Relaxed structures: Ia-3 In2O3(110) on Ia-3 Lu2O3(110)

1 cell of In2O3(110) on 1 of Lu2O3(110), with [1-1-1] along [1-1-1]; the film is strained by +0.9% and +0.9% in the plane and −0.7% along its normal. The learned potential PET-MAD placed the film on the substrate, for up to three pairs of terminations. DFT then relaxed up to 6 Å on each side of the interface, with the rest of the substrate held and the rest of the film rigid, and the same atoms of each slab alone.

The interface (48 In, 40 Lu and 132 O atoms), relaxed in r2SCAN+rVV10:
220
Lattice="8.8676 0 0 -2.9559 8.3605 0 0 0 51.2" pbc="T T F"
O 0.826 4.126 6.502
O 3.718 2.289 6.585
Lu 4.181 0.213 6.732
O 6.438 5.718 6.724
O 2.374 6.754 6.743
Lu 1.488 2.146 6.906
Lu 4.46 6.322 6.943
O 2.187 0.006 7.125
O 8.203 1.874 7.093
Lu -1.201 4.028 7.084
Lu 1.667 5.172 8.174
O 5.077 0.771 8.513
O 3.911 5.049 8.485
Lu -1.661 7.018 8.503
O 5.08 7.588 8.455
Lu 4.254 2.891 8.588
O -0.438 5.22 8.74
Lu 7.225 1.225 8.848
O 1.996 2.998 8.783
O 6.369 3.281 8.751
O -0.718 8.261 10.104
O 1.968 6.208 10.181
Lu 4.228 6.411 10.231
O -0.435 2.232 10.376
Lu -1.466 4.191 10.447
O 6.359 6.129 10.523
Lu 1.472 8.357 10.462
Lu 1.685 1.959 10.675
O 3.935 2.155 10.682
O 6.63 0.071 10.788
Lu -1.282 7.177 12.033
O 6.361 3.132 12.11
O 3.927 5.407 12.117
O -0.449 5.082 12.194
Lu 7.586 1.322 12.274
Lu 1.674 5.503 12.274
O 0.832 0.77 12.437
O 1.985 3.361 12.352
O 0.832 7.595 12.429
Lu 4.238 3.274 12.514
Lu 7.194 4.319 13.844
O -2.252 6.504 13.849
O 3.788 8.356 13.764
O 3.659 1.77 13.999
Lu 1.478 2.09 14.084
Lu 4.434 6.27 14.084
O -0.704 2.41 14.169
O 2.252 6.037 14.319
Lu 1.674 8.222 14.324
O 5.079 4.185 14.403
Lu 7.586 0.906 15.654
O 2.123 3.41 15.73
O -0.832 4.946 15.738
O 0.971 0.819 15.815
Lu 4.238 2.858 15.894
Lu -1.674 7.038 15.894
O 4.941 7.134 16.05
O 0.449 7.459 15.973
O 5.463 1.048 16.058
Lu 1.282 5.364 16.134
O 5.208 4.094 17.384
O 7.896 2.046 17.469
Lu 1.282 2.229 17.464
O 2.507 6.411 17.619
Lu 4.434 0 17.704
Lu -1.478 4.18 17.704
O 3.405 1.95 17.789
Lu 4.63 6.132 17.944
O -1.985 6.315 17.939
O 0.703 4.267 18.024
Lu 4.632 2.996 19.272
O 0.448 7.314 19.344
O 5.461 0.904 19.433
O 0.967 1.23 19.355
Lu 7.586 1.325 19.512
Lu 1.677 5.506 19.512
O 4.941 7.543 19.587
O 6.747 3.413 19.665
O 3.792 4.953 19.672
Lu -1.677 7.458 19.749
O 0.843 4.174 21.002
Lu 4.234 0.138 21.083
O 3.659 2.326 21.089
O 6.616 5.95 21.227
Lu 1.478 2.086 21.322
Lu 4.43 6.274 21.32
O 2.251 6.589 21.395
O 2.119 0.005 21.627
O 8.166 1.863 21.552
Lu -1.272 4.042 21.557
Lu 1.68 5.089 22.888
O 5.083 7.611 22.942
O 5.084 0.777 22.965
O 3.93 4.991 23.036
Lu 4.24 2.862 23.133
Lu -1.675 7.034 23.11
O 6.365 3.28 23.196
O 1.989 2.95 23.284
O -0.442 5.237 23.276
Lu 7.189 1.197 23.365
O -0.673 8.272 24.582
O 1.995 6.278 24.659
In 4.24 6.432 24.683
O -0.427 2.259 24.843
In 4.447 0.015 24.941
In -1.476 4.203 24.908
O 6.338 6.132 24.99
O 6.622 0.113 25.248
In 1.681 1.957 25.158
O 3.924 2.124 25.175
O 6.345 3.17 26.513
O 3.907 5.43 26.526
In -1.27 7.191 26.453
O -0.425 5.113 26.582
In 7.602 1.344 26.695
In 1.677 5.518 26.695
O 1.997 3.398 26.783
O 0.87 0.774 26.85
In 4.236 3.291 26.929
O 0.85 7.598 26.868
O 6.787 0.007 28.147
In 7.185 4.33 28.22
O -2.266 6.493 28.201
O 3.654 1.762 28.401
In 1.483 2.104 28.465
O -0.691 2.447 28.521
In 4.441 6.281 28.461
O 2.282 6.071 28.726
In 1.695 8.239 28.706
O 5.052 4.197 28.78
In 7.594 0.911 30
O 0.96 0.814 30.141
O 2.099 3.43 30.074
O -0.857 4.966 30.074
In 4.236 2.861 30.235
In -1.665 7.057 30.236
O 0.442 7.452 30.329
O 5.485 1.037 30.397
O 4.961 7.122 30.395
In 1.277 5.377 30.472
O 5.226 4.073 31.695
O 7.912 2.077 31.758
In 1.284 2.255 31.781
In 4.439 0.012 32.018
In -1.474 4.192 32.017
O 2.527 6.438 31.954
O 3.394 1.947 32.079
O 0.694 4.312 32.339
In 4.636 6.129 32.251
O -1.99 6.306 32.278
O 0.959 1.263 33.638
In 4.643 3.007 33.562
O 0.436 7.346 33.638
O 5.48 0.933 33.705
In 7.586 1.329 33.8
In 1.684 5.522 33.799
O 4.96 7.571 33.892
O 6.776 3.42 33.96
O 3.821 4.955 33.96
In -1.674 7.473 34.035
In 4.228 0.147 35.345
O 3.65 2.318 35.321
O 0.873 4.186 35.26
O 6.609 5.942 35.518
In 1.483 2.102 35.581
In 4.437 6.283 35.58
O 2.265 6.622 35.644
O 8.185 1.885 35.842
In -1.262 4.057 35.816
O 2.092 0.017 35.902
In 1.682 5.092 37.127
O 5.054 0.785 37.202
O 5.055 7.61 37.201
O 3.916 4.994 37.268
In 4.246 2.877 37.363
In -1.675 7.041 37.362
O 2.005 2.942 37.523
O 6.354 3.271 37.456
O -0.427 5.217 37.524
In 7.189 1.197 37.599
O -0.686 8.253 38.823
O 2 6.258 38.885
In 4.24 6.435 38.909
In 4.438 0.012 39.144
O -0.429 2.258 39.081
In -1.473 4.192 39.145
O 6.35 6.127 39.207
In 1.68 1.949 39.378
O 3.922 2.126 39.405
O 6.606 0.131 39.467
In -1.251 7.189 40.661
O 6.332 3.164 40.768
O -0.413 5.088 40.822
O 3.923 5.417 40.751
In 7.599 1.341 40.917
In 1.68 5.505 40.881
O 0.859 0.773 41.08
In 4.222 3.292 41.135
O 1.998 3.382 41.059
O 0.867 7.596 41.089
O 6.57 6.435 42.322
O 3.772 8.353 42.359
In 7.165 4.307 42.472
O 3.599 1.714 42.608
In 4.438 6.27 42.718
In 1.452 2.088 42.771
O -0.693 2.454 42.763
O 2.299 6.048 42.895
In 1.677 8.225 43.008
O 5.041 4.191 43.055
In 7.621 0.803 44.176
O 0.872 0.781 44.317
In 4.2 2.8 44.344
In -1.69 7.069 44.303
O 2.22 3.505 44.422
O -0.977 4.973 44.362
In 1.072 5.267 44.379
O 0.443 7.3 44.497
O 5.595 1.299 44.595
O 5.026 7.067 44.616

The strained slab of Ia-3 In2O3(110) alone (48 In and 72 O atoms), relaxed in r2SCAN+rVV10:
120
Lattice="8.8676 0 0 -2.9559 8.3605 0 0 0 33.6" pbc="T T F"
O -0.63 8.264 6.806
O 2.141 6.318 6.867
O -0.253 2.556 7.041
O 6.244 5.944 7.033
In 4.226 6.542 7.11
In 4.437 0.021 7.224
In -1.482 4.191 7.226
O 6.63 0.176 7.329
In 1.733 1.877 7.396
O 3.87 2.088 7.353
In -1.299 7.183 8.526
O 6.327 3.131 8.702
In 7.601 1.354 8.78
O -0.445 5.159 8.77
O 3.932 5.382 8.798
In 1.684 5.508 8.857
O 0.807 0.75 9.021
O 1.991 3.398 9
In 4.214 3.236 9.097
O 0.836 7.556 9.099
O 6.79 0.005 10.295
O -2.273 6.488 10.346
In 7.168 4.324 10.431
O 3.629 1.739 10.597
In 1.457 2.099 10.651
O -0.707 2.444 10.687
In 4.438 6.264 10.683
O 2.285 6.058 10.924
In 1.7 8.226 10.895
O 5.064 4.163 10.97
In 7.588 0.907 12.183
O 0.955 0.81 12.323
O 2.093 3.426 12.257
O -0.863 4.961 12.257
In 4.231 2.857 12.418
In -1.671 7.052 12.418
O 0.436 7.447 12.512
O 5.479 1.032 12.58
O 4.955 7.118 12.578
In 1.272 5.373 12.655
O 7.906 2.073 13.941
O 5.22 4.069 13.878
In 1.278 2.251 13.964
O 2.521 6.433 14.137
In 4.433 0.007 14.2
In -1.479 4.188 14.2
O 3.388 1.943 14.262
In 4.63 6.125 14.434
O 0.689 4.307 14.522
O -1.996 6.302 14.46
In 4.637 3.003 15.745
O 0.954 1.258 15.82
O 0.43 7.342 15.82
O 5.474 0.929 15.888
In 7.58 1.325 15.982
In 1.678 5.518 15.982
O 6.771 3.416 16.143
O 3.815 4.951 16.142
O 4.954 7.566 16.075
In -1.68 7.469 16.218
O 0.868 4.182 17.443
In 4.222 0.143 17.528
O 3.644 2.314 17.504
O 6.603 5.938 17.701
In 1.478 2.097 17.763
In 4.431 6.279 17.763
O 2.259 6.617 17.827
O 8.179 1.88 18.024
In -1.268 4.052 17.999
O 2.086 0.013 18.085
In 1.677 5.087 19.31
O 5.049 0.781 19.384
O 5.049 7.606 19.384
In 4.241 2.872 19.546
O 3.911 4.99 19.451
In -1.681 7.037 19.545
O 6.348 3.267 19.639
O 1.999 2.938 19.706
O -0.433 5.213 19.707
In 7.183 1.193 19.782
O -0.692 8.249 21.005
O 1.994 6.253 21.068
In 4.234 6.431 21.091
In 4.432 0.007 21.327
O -0.435 2.253 21.264
In -1.479 4.188 21.328
O 6.344 6.123 21.39
O 6.6 0.127 21.649
In 1.675 1.945 21.561
O 3.916 2.122 21.588
In -1.257 7.184 22.844
O 3.918 5.412 22.934
O 6.326 3.16 22.951
O -0.419 5.084 23.005
In 7.593 1.336 23.1
In 1.674 5.5 23.063
O 1.992 3.377 23.241
O 0.853 0.769 23.263
In 4.216 3.287 23.318
O 0.862 7.592 23.271
O 6.564 6.431 24.505
O 3.766 8.348 24.542
In 7.159 4.302 24.655
O 3.593 1.709 24.791
O -0.699 2.45 24.945
In 4.433 6.265 24.901
In 1.447 2.084 24.954
O 2.293 6.044 25.078
O 5.035 4.187 25.238
In 1.671 8.221 25.191
In 7.615 0.798 26.358
O 0.866 0.776 26.5
In 4.194 2.795 26.526
O -0.983 4.969 26.544
In -1.696 7.064 26.485
O 2.214 3.501 26.605
In 1.066 5.262 26.562
O 0.438 7.295 26.68
O 5.589 1.295 26.777
O 5.02 7.063 26.799

The interface (48 In, 40 Lu and 132 O atoms), relaxed in r2SCAN+rVV10:
220
Lattice="8.8676 0 0 -2.9559 8.3605 0 0 0 51.2" pbc="T T F"
O 4.967 0.748 6.503
O 5.231 7.742 6.505
Lu 1.667 4.94 6.577
O 3.803 4.956 6.582
O -0.438 5.33 6.671
Lu 4.214 2.812 6.769
O 1.951 2.932 6.845
Lu -1.708 7.018 6.789
Lu 7.052 1.133 6.949
O 6.278 3.157 6.896
Lu 4.241 6.384 8.082
O -0.742 8.266 8.113
O 1.949 6.173 8.243
Lu -1.437 4.136 8.334
O -0.464 2.188 8.399
Lu 1.444 8.334 8.417
O 6.373 6.112 8.512
Lu 1.635 1.945 8.715
O 6.568 0.085 8.774
O 3.904 2.103 8.758
O 6.369 3.146 10.124
O 3.954 5.439 10.097
Lu -1.287 7.152 10.076
O -0.446 5.077 10.217
Lu 7.564 1.327 10.287
Lu 1.678 5.506 10.309
O 1.973 3.367 10.377
O 0.82 0.745 10.474
Lu 4.249 3.291 10.525
O 0.807 7.6 10.46
O 3.788 8.356 11.798
Lu 7.194 4.319 11.878
O -2.252 6.504 11.883
O 3.659 1.77 12.033
Lu 1.478 2.09 12.118
Lu 4.434 6.27 12.118
O -0.704 2.41 12.203
O 5.079 4.185 12.438
O 2.252 6.037 12.353
Lu 1.674 8.222 12.358
Lu 7.586 0.906 13.688
O 0.971 0.819 13.849
O 2.123 3.41 13.764
O -0.832 4.946 13.772
Lu 4.238 2.858 13.928
Lu -1.674 7.038 13.928
O 0.449 7.459 14.007
O 5.463 1.048 14.092
O 4.941 7.134 14.084
Lu 1.282 5.364 14.168
O 5.208 4.094 15.418
O 7.896 2.046 15.503
Lu 1.282 2.229 15.498
Lu 4.434 0 15.738
Lu -1.478 4.18 15.738
O 2.507 6.411 15.653
O 3.405 1.95 15.823
Lu 4.63 6.132 15.978
O -1.985 6.315 15.973
O 0.703 4.267 16.058
Lu 4.63 2.997 17.308
O 0.971 1.226 17.392
O 0.449 7.312 17.384
O 5.463 0.901 17.469
Lu 7.586 1.322 17.548
Lu 1.674 5.503 17.548
O 4.941 7.541 17.627
O 6.744 3.414 17.704
O 3.788 4.951 17.712
Lu -1.674 7.454 17.788
O 0.837 4.171 19.035
Lu 4.234 0.138 19.116
O 3.66 2.319 19.123
O 6.613 5.949 19.271
Lu 1.479 2.087 19.354
Lu 4.432 6.27 19.355
O 2.251 6.589 19.439
O 8.166 1.86 19.59
Lu -1.277 4.04 19.593
O 2.12 0.002 19.675
Lu 1.677 5.08 20.923
O 5.074 0.765 21.016
O 5.074 7.591 20.997
O 3.926 4.998 21.082
Lu 4.238 2.858 21.167
O 6.362 3.276 21.239
Lu -1.677 7.03 21.162
O 1.988 2.944 21.319
O -0.451 5.221 21.318
Lu 7.189 1.189 21.401
O -0.693 8.268 22.641
O 1.983 6.23 22.719
Lu 4.237 6.416 22.729
O -0.442 2.236 22.88
Lu -1.474 4.185 22.959
O 6.346 6.116 23.045
Lu 1.483 8.354 22.983
Lu 1.678 1.939 23.207
O 3.921 2.128 23.209
O 6.615 0.095 23.284
In -1.28 7.157 24.535
O 6.325 3.131 24.589
O 3.905 5.397 24.608
O -0.415 5.08 24.673
In 7.581 1.306 24.756
In 1.671 5.485 24.781
O 0.838 0.731 24.922
O 1.986 3.361 24.855
O 0.836 7.579 24.942
In 4.226 3.262 25.006
O 3.81 8.329 26.21
In 7.172 4.289 26.298
O 6.584 6.446 26.272
O 3.635 1.726 26.473
In 1.462 2.063 26.537
In 4.424 6.239 26.541
O -0.707 2.407 26.589
O 2.267 6.041 26.81
In 1.672 8.2 26.786
O 5.041 4.157 26.866
In 7.578 0.872 28.071
O 2.073 3.394 28.147
O -0.869 4.929 28.148
O 0.945 0.77 28.213
In 4.215 2.821 28.312
In -1.684 7.015 28.309
O 0.414 7.416 28.411
O 5.471 0.994 28.475
In 1.257 5.34 28.549
O 4.948 7.09 28.472
O 7.894 2.039 29.825
In 1.266 2.216 29.848
O 5.208 4.034 29.762
O 2.509 6.399 30.02
O 3.376 1.908 30.146
In 7.376 4.154 30.084
In 1.465 8.334 30.084
In 4.618 6.091 30.318
O -2.008 6.268 30.344
O 0.676 4.273 30.406
In 4.625 2.969 31.629
O 0.941 1.224 31.704
O 0.418 7.308 31.704
O 5.462 0.895 31.771
In 7.568 1.29 31.866
In 1.666 5.484 31.866
O 6.758 3.381 32.026
O 3.803 4.917 32.026
O 4.942 7.532 31.958
In -1.692 7.434 32.101
O 0.855 4.148 33.326
In 4.21 0.109 33.411
O 3.632 2.28 33.388
In 1.466 2.063 33.647
O 6.591 5.904 33.584
In 4.419 6.245 33.647
O 2.247 6.583 33.711
O 8.167 1.846 33.908
In -1.28 4.018 33.882
O -0.882 8.339 33.969
In 1.664 5.053 35.194
O 5.037 0.747 35.268
O 3.898 4.956 35.334
O 5.037 7.572 35.268
In 4.228 2.838 35.43
In -1.693 7.003 35.429
O 6.336 3.233 35.523
O 1.987 2.904 35.589
O -0.445 5.178 35.591
In 7.171 1.158 35.666
O -0.704 8.215 36.889
O 1.982 6.219 36.952
In 4.222 6.397 36.975
O -0.447 2.219 37.148
In 7.377 4.154 37.212
In 1.464 8.334 37.211
O 6.332 6.089 37.273
In 1.663 1.91 37.445
O 6.588 0.093 37.533
O 3.904 2.088 37.471
O 6.33 3.127 38.831
O 3.897 5.404 38.832
In -1.287 7.149 38.756
O -0.45 5.075 38.899
In 7.578 1.303 38.993
In 1.657 5.471 38.993
O 1.986 3.352 39.086
O 0.847 0.736 39.153
In 4.22 3.254 39.229
O 0.847 7.562 39.154
O 3.788 8.358 40.443
In 7.154 4.296 40.515
O 6.569 6.466 40.49
O 3.645 1.72 40.727
In 4.415 6.258 40.725
In 1.484 2.065 40.759
O -0.688 2.421 40.821
In 1.684 8.2 40.98
O 5.022 4.159 41.122
O 2.258 6.033 41.064
In 7.593 0.924 42.317
O -0.85 4.964 42.316
O 0.949 0.765 42.412
O 2.137 3.411 42.395
In 4.21 2.811 42.633
In -1.698 7.012 42.555
O 4.925 7.14 42.613
O 0.431 7.362 42.638
O 5.483 1.038 42.707
In 1.285 5.338 42.886
In 1.208 2.276 44.023
O 7.94 2.054 44.08
O 5.183 3.974 44.103
In 7.371 4.133 44.188
In 1.471 8.331 44.195
In 4.629 5.973 44.302
O 3.203 1.607 44.366
O 2.605 6.574 44.363
O -2.152 6.205 44.548
O 0.612 4.25 44.612

The strained slab of Ia-3 In2O3(110) alone (48 In and 72 O atoms), relaxed in r2SCAN+rVV10:
120
Lattice="8.8676 0 0 -2.9559 8.3605 0 0 0 33.6" pbc="T T F"
O 6.218 2.862 6.819
O 3.828 5.451 6.807
O -0.446 5.221 6.936
O 0.73 0.658 6.987
In -1.079 7.259 7.043
In 7.615 1.364 7.09
O 2.078 3.381 7.117
In 1.681 5.451 7.114
O 0.962 7.546 7.066
In 4.196 3.359 7.252
In 7.178 4.298 8.406
O 3.817 8.332 8.363
O 6.556 6.478 8.517
In 1.498 2.068 8.647
O 3.644 1.706 8.659
In 4.419 6.252 8.699
O -0.656 2.446 8.813
In 1.694 8.213 8.951
O 5.085 4.169 9.063
O 2.289 6.084 9.095
In 7.593 0.864 10.283
O 2.083 3.386 10.338
O -0.882 4.922 10.326
O 0.949 0.776 10.358
In 4.215 2.817 10.5
In -1.69 7.013 10.534
O 0.401 7.429 10.599
O 5.486 0.991 10.654
O 4.934 7.1 10.666
In 1.24 5.33 10.753
O 7.892 2.033 12.013
In 1.264 2.211 12.036
O 5.206 4.029 11.95
O 2.507 6.394 12.209
O 3.374 1.903 12.334
In 7.375 4.148 12.272
In 1.463 8.328 12.273
In 4.617 6.085 12.506
O -2.01 6.262 12.532
O 0.675 4.267 12.594
In 4.624 2.963 13.817
O 0.94 1.218 13.893
O 0.417 7.302 13.892
O 5.46 0.889 13.96
In 7.567 1.285 14.055
In 1.665 5.478 14.054
O 4.94 7.526 14.147
O 6.757 3.376 14.215
O 3.801 4.911 14.214
In -1.694 7.429 14.29
O 0.854 4.142 15.515
In 4.208 0.103 15.6
O 3.63 2.274 15.576
In 1.464 2.057 15.835
O 6.589 5.898 15.773
In 4.417 6.239 15.835
O 2.245 6.578 15.899
O 8.166 1.841 16.096
In -1.281 4.012 16.071
O -0.884 8.333 16.157
In 1.663 5.047 17.382
O 5.035 0.741 17.456
O 3.897 4.95 17.523
O 5.035 7.566 17.456
In 4.227 2.832 17.618
In -1.695 6.997 17.617
O 6.335 3.227 17.711
O 1.986 2.898 17.778
O -0.447 5.173 17.779
In 7.17 1.153 17.854
O 1.98 6.213 19.14
O -0.706 8.209 19.078
In 4.22 6.391 19.164
O -0.449 2.213 19.336
In 7.375 4.148 19.4
In 1.463 8.328 19.399
O 6.33 6.083 19.462
In 1.661 1.905 19.633
O 6.587 0.087 19.721
O 3.902 2.082 19.66
In -1.288 7.143 20.945
O 6.329 3.122 21.02
O 3.896 5.399 21.02
O -0.452 5.069 21.087
In 7.577 1.298 21.181
In 1.655 5.465 21.182
O 0.845 0.731 21.342
O 1.984 3.346 21.274
O 0.845 7.556 21.342
In 4.218 3.248 21.417
O 3.786 8.353 22.631
In 7.152 4.291 22.703
O 6.568 6.46 22.678
O 3.644 1.715 22.915
In 1.482 2.059 22.947
In 4.414 6.253 22.914
O -0.69 2.416 23.009
In 1.683 8.194 23.168
O 5.02 4.153 23.31
O 2.256 6.027 23.252
In 7.592 0.918 24.506
O -0.851 4.958 24.504
O 0.948 0.759 24.601
O 2.136 3.405 24.584
In -1.699 7.006 24.744
In 4.209 2.805 24.822
O 4.923 7.134 24.802
O 0.43 7.356 24.826
O 5.481 1.032 24.895
In 1.283 5.332 25.074
In 1.206 2.271 26.211
O 7.938 2.049 26.268
O 5.181 3.968 26.292
In 7.37 4.128 26.376
In 1.469 8.325 26.383
In 4.628 5.967 26.491
O 3.201 1.602 26.554
O 2.603 6.569 26.552
O -2.154 6.199 26.737
O 0.611 4.245 26.8

The interface (48 In, 40 Lu and 132 O atoms), relaxed in r2SCAN+rVV10:
220
Lattice="8.8676 0 0 -2.9559 8.3605 0 0 0 51.2" pbc="T T F"
O 4.967 0.748 6.575
Lu 1.667 4.94 6.648
O 5.231 7.742 6.576
O 3.803 4.956 6.653
O -0.438 5.33 6.743
Lu 4.214 2.812 6.84
O 1.951 2.932 6.917
Lu -1.708 7.018 6.861
Lu 7.052 1.133 7.02
O 6.278 3.157 6.968
Lu 4.241 6.384 8.154
O -0.742 8.266 8.185
O 1.949 6.173 8.315
Lu -1.437 4.136 8.405
O -0.464 2.188 8.47
Lu 1.444 8.334 8.488
O 6.373 6.112 8.583
O 6.568 0.085 8.845
Lu 1.635 1.945 8.786
O 3.904 2.103 8.83
Lu -1.287 7.152 10.147
O 6.369 3.146 10.195
O 3.954 5.439 10.168
O -0.446 5.077 10.289
Lu 7.564 1.327 10.359
O 1.973 3.367 10.448
Lu 1.678 5.506 10.38
O 0.82 0.745 10.545
O 0.807 7.6 10.531
Lu 4.249 3.291 10.596
Lu 7.194 4.319 11.949
O 3.788 8.356 11.87
O -2.252 6.504 11.954
O 3.659 1.77 12.105
Lu 1.478 2.09 12.19
Lu 4.434 6.27 12.19
O -0.704 2.41 12.274
O 2.252 6.037 12.424
Lu 1.674 8.222 12.43
O 5.079 4.185 12.509
Lu 7.586 0.906 13.76
O 2.123 3.41 13.836
O -0.832 4.946 13.844
O 0.971 0.819 13.921
Lu 4.238 2.858 14
Lu -1.674 7.038 14
O 0.449 7.459 14.079
O 5.463 1.048 14.164
Lu 1.282 5.364 14.24
O 4.941 7.134 14.156
O 5.208 4.094 15.49
O 7.896 2.046 15.575
Lu 1.282 2.229 15.57
O 2.507 6.411 15.725
Lu 4.434 0 15.81
Lu -1.478 4.18 15.81
O 3.405 1.95 15.895
Lu 4.63 6.132 16.05
O -1.985 6.315 16.045
O 0.703 4.267 16.13
Lu 4.63 2.997 17.38
O 5.463 0.901 17.541
O 0.971 1.226 17.464
O 0.449 7.312 17.456
Lu 7.586 1.322 17.62
Lu 1.674 5.503 17.62
O 4.941 7.541 17.699
O 6.744 3.414 17.776
O 3.788 4.951 17.784
Lu -1.674 7.454 17.86
O 0.836 4.18 19.108
Lu 4.234 0.135 19.195
O 3.641 2.3 19.161
Lu 1.463 2.092 19.428
O 6.621 5.958 19.355
Lu 4.438 6.282 19.429
O 2.25 6.592 19.512
O 8.156 1.853 19.638
Lu -1.281 4.041 19.659
O 2.121 0.009 19.801
Lu 1.659 5.083 20.991
O 5.068 0.753 21.111
O 3.889 5.018 21.145
O 5.103 7.569 21.075
Lu 4.223 2.88 21.171
O 6.34 3.291 21.28
Lu -1.659 7.02 21.275
O 1.971 2.956 21.364
O -0.448 5.241 21.373
Lu 7.219 1.181 21.464
O -0.382 2.308 22.734
Lu 4.245 6.352 22.809
O 1.926 6.224 22.899
O -0.636 8.135 22.941
Lu -1.441 4.14 22.989
Lu 4.501 0.079 23.098
O 3.823 2.163 23.101
O 6.322 6.064 23.134
Lu 1.595 1.817 23.232
O 6.686 0.015 23.299
O 6.443 3.098 24.591
O 3.89 5.124 24.611
In 1.687 5.053 24.674
In -1.522 7.112 24.739
O 0.404 0.63 24.837
O -0.416 5.138 24.763
O 2.041 2.971 25.038
In 4.334 2.977 24.962
In 7.17 1.066 25.056
O 4.876 0.853 25.165
In 7.162 4.156 26.362
O -0.453 8.138 26.399
O 1.985 5.958 26.509
O 6.354 6.199 26.463
In 1.225 1.619 26.585
In 4.239 5.866 26.646
O 3.91 7.963 26.728
O 7.974 2.227 26.768
O 5.003 3.779 26.835
In 1.655 8.084 26.894
O 2.06 2.972 28.029
O -0.706 4.855 28.118
In -1.294 7.019 28.123
O 0.68 0.542 28.445
In 7.372 0.892 28.388
O 5.203 1.244 28.354
In 1.448 5.071 28.402
In 4.186 3.117 28.652
O 3.596 5.288 28.673
O 0.824 7.162 28.724
In 1.256 2.08 29.928
O -2.116 6.387 30.003
O 3.796 7.922 30.002
O 7.89 2.178 30.069
In 4.614 0.131 30.163
In -1.308 4.296 30.164
O 3.366 1.955 30.325
O 5.452 3.901 30.257
O 0.934 4.23 30.324
In 4.617 5.975 30.4
O 0.669 7.279 31.624
In 7.566 0.737 31.71
O 0.939 0.915 31.686
In 4.412 2.98 31.946
O 3.368 4.915 31.882
In -1.499 7.16 31.945
O 5.457 1.045 32.008
O -0.983 5.046 32.206
In 1.258 5.223 32.179
O 5.2 7.041 32.267
In 1.252 8.345 33.491
O 7.891 1.729 33.566
O 3.371 2.058 33.633
O 5.458 4.006 33.566
In 1.264 1.663 33.728
In 4.21 5.83 33.728
O 0.935 3.782 33.82
O 2.074 6.397 33.888
O -0.882 7.932 33.888
In -1.299 3.879 33.963
O 5.201 0.674 35.249
O 5.021 7.166 35.188
In 4.623 2.844 35.273
O -0.714 5.41 35.446
In 7.367 0.89 35.509
In 1.458 5.069 35.509
O 3.63 4.73 35.572
In -1.711 7.296 35.744
O 0.665 1.107 35.77
O 6.759 2.975 35.831
O 3.796 2.207 37.13
O 0.84 3.742 37.129
In 4.212 6.261 37.056
O 1.978 6.358 37.196
In 4.604 0.115 37.291
In -1.298 4.311 37.291
O -0.459 8.081 37.385
O 6.846 0.05 37.451
In 1.661 1.795 37.527
O 6.322 6.135 37.453
O 6.581 3.099 38.751
In 1.655 4.917 38.837
O 3.895 5.095 38.814
O 0.412 0.734 39.01
In 4.412 2.98 39.073
O -0.455 5.225 39.135
In -1.5 7.16 39.073
O 4.929 0.866 39.333
In 7.17 1.043 39.307
O 2.244 2.86 39.395
In 7.146 4.164 40.589
O 1.971 5.935 40.679
O -0.437 8.188 40.696
In 1.252 1.651 40.845
In 4.214 5.847 40.809
O 6.307 6.264 40.751
O 7.991 2.219 41.008
O 5.027 3.756 41.017
O 3.897 7.97 40.987
In 1.673 8.061 41.064
O 2.123 3 42.288
O -0.675 4.917 42.251
In -1.271 7.046 42.4
O 5.252 1.278 42.536
In 1.456 5.083 42.646
O 0.676 0.538 42.691
In 7.398 0.904 42.7
O 3.596 5.304 42.823
In 4.218 3.127 42.936
O 0.854 7.161 42.983
In 1.23 2.189 44.104
O 7.979 2.211 44.245
In -1.283 4.284 44.231
In 4.651 0.192 44.272
In 4.823 6.086 44.308
O -1.996 6.379 44.29
O 5.451 4.053 44.425
O 3.675 7.847 44.35
O 3.256 1.692 44.523
O 0.869 4.285 44.545
